Relaxed structures: Pnma IrGe(001) on Pm-3m YAg(100)

2 cells of IrGe(001) on 3 of YAg(100), with [010] along [010]; the film is strained by +1.7% and −2.6% in the plane and +0.6% along its normal. The learned potential PET-MAD placed the film on the substrate, for up to three pairs of terminations. DFT then relaxed up to 6 Å on each side of the interface, with the rest of the substrate held and the rest of the film rigid, and the same atoms of each slab alone.

The interface (12 Ag, 16 Ge, 16 Ir and 12 Y atoms), relaxed in r2SCAN+rVV10:
56
Lattice="3.61 0 0 0 10.83 0 0 0 40.32" pbc="T T F"
Ag 1.807 1.807 7.347
Ag 1.807 5.417 7.347
Ag 1.807 9.027 7.347
Y 0 3.607 9.058
Y 0 7.218 9.058
Y 0 10.827 9.058
Ag 1.808 1.808 10.881
Ag 1.808 5.418 10.881
Ag 1.808 9.028 10.881
Y 0 0 12.665
Y 0 3.61 12.665
Y 0 7.22 12.665
Ag 1.805 1.805 14.47
Ag 1.805 5.415 14.47
Ag 1.805 9.025 14.47
Y 3.609 3.599 16.178
Y 3.608 10.777 16.34
Y 3.608 7.303 16.467
Ag 1.802 5.376 17.804
Ag 1.802 1.763 17.921
Ag 1.802 9.131 18.319
Y 3.604 3.673 19.634
Y 3.604 0.248 20.078
Y 1.797 6.715 20.617
Ge 1.798 3.991 21.733
Ge 1.798 9.537 21.676
Ir 3.603 2.377 22.316
Ir 3.603 7.943 22.436
Ir 3.603 5.219 22.803
Ir 3.603 10.619 22.997
Ge 1.798 1.423 23.742
Ge 1.798 6.807 23.762
Ge 3.602 3.572 24.716
Ge 3.602 8.971 24.83
Ir 1.797 5.178 25.555
Ir 1.797 10.596 25.561
Ir 1.797 2.479 26.026
Ir 1.797 7.878 26.07
Ge 3.602 0.8 26.878
Ge 3.602 6.215 26.878
Ge 1.797 4.157 27.886
Ge 1.797 9.572 27.886
Ir 3.603 2.476 28.702
Ir 3.603 7.891 28.702
Ir 3.601 5.183 29.221
Ir 3.601 10.598 29.221
Ge 1.797 1.417 30.026
Ge 1.797 6.832 30.026
Ge 3.603 3.522 31.027
Ge 3.603 8.937 31.027
Ir 1.796 5.135 31.842
Ir 1.796 10.55 31.842
Ir 1.796 2.46 32.285
Ir 1.796 7.875 32.285
Ge 3.603 0.848 32.984
Ge 3.603 6.263 32.984

The strained slab of Pnma IrGe(001) alone (16 Ge and 16 Ir atoms), relaxed in r2SCAN+rVV10:
32
Lattice="3.61 0 0 0 10.83 0 0 0 25.6" pbc="T T F"
Ge 1.795 4.064 7.213
Ge 1.795 9.479 7.213
Ir 3.6 2.486 7.909
Ir 3.6 7.9 7.909
Ir 3.6 5.241 8.341
Ir 3.6 10.656 8.341
Ge 1.795 1.411 9.164
Ge 1.795 6.826 9.165
Ge 3.6 3.526 10.168
Ge 3.6 8.941 10.168
Ir 1.795 5.161 10.967
Ir 1.795 10.576 10.967
Ir 1.796 2.454 11.473
Ir 1.795 7.869 11.473
Ge 3.6 0.785 12.295
Ge 3.6 6.2 12.295
Ge 1.796 4.142 13.304
Ge 1.796 9.557 13.304
Ir 3.601 2.461 14.119
Ir 3.601 7.876 14.119
Ir 3.599 5.168 14.639
Ir 3.599 10.582 14.639
Ge 1.795 1.402 15.443
Ge 1.795 6.817 15.443
Ge 3.601 3.507 16.445
Ge 3.601 8.922 16.445
Ir 1.794 5.12 17.26
Ir 1.794 10.534 17.26
Ir 1.794 2.445 17.703
Ir 1.794 7.859 17.703
Ge 3.602 0.833 18.401
Ge 3.602 6.248 18.401

The interface (12 Ag, 16 Ge, 16 Ir and 12 Y atoms), relaxed in r2SCAN+rVV10:
56
Lattice="3.61 0 0 0 10.83 0 0 0 38.4" pbc="T T F"
Y 0.004 0.003 6.668
Y 0.004 3.613 6.668
Y 0.004 7.223 6.668
Ag 1.807 1.808 8.321
Ag 1.807 5.418 8.321
Ag 1.807 9.028 8.321
Y 0 0 10.192
Y 0 3.61 10.192
Y 0 7.22 10.192
Ag 1.805 1.805 11.989
Ag 1.805 5.415 11.989
Ag 1.805 9.025 11.989
Y 0 0 13.793
Y 0 3.61 13.793
Y 0 7.22 13.793
Ag 1.804 1.858 15.557
Ag 1.803 8.72 15.715
Ag 1.802 5.713 15.828
Y 3.608 10.678 17.141
Y 3.606 3.756 17.321
Y 3.6 7.309 18.178
Ag 1.803 1.72 18.406
Ag 1.797 4.97 19.377
Ag 1.799 10.019 19.439
Ge 1.793 7.786 20.514
Ge 1.791 2.608 20.652
Ir 3.597 0.899 21.096
Ir 3.599 6.269 21.203
Ir 3.598 9.063 21.648
Ir 3.596 3.699 21.781
Ge 1.792 10.729 22.48
Ge 1.792 5.343 22.608
Ge 3.597 1.949 23.496
Ge 3.597 7.458 23.522
Ir 1.792 3.652 24.332
Ir 1.792 9.085 24.299
Ir 1.792 0.958 24.819
Ir 1.792 6.384 24.847
Ge 3.597 4.7 25.642
Ge 3.597 10.115 25.642
Ge 1.792 2.643 26.651
Ge 1.792 8.058 26.651
Ir 3.597 0.961 27.466
Ir 3.597 6.376 27.466
Ir 3.595 3.668 27.986
Ir 3.595 9.083 27.986
Ge 1.791 5.317 28.79
Ge 1.791 10.732 28.79
Ge 3.597 2.008 29.792
Ge 3.597 7.423 29.792
Ir 1.79 3.62 30.607
Ir 1.79 9.035 30.607
Ir 1.79 0.945 31.05
Ir 1.79 6.36 31.05
Ge 3.598 4.749 31.748
Ge 3.598 10.164 31.748
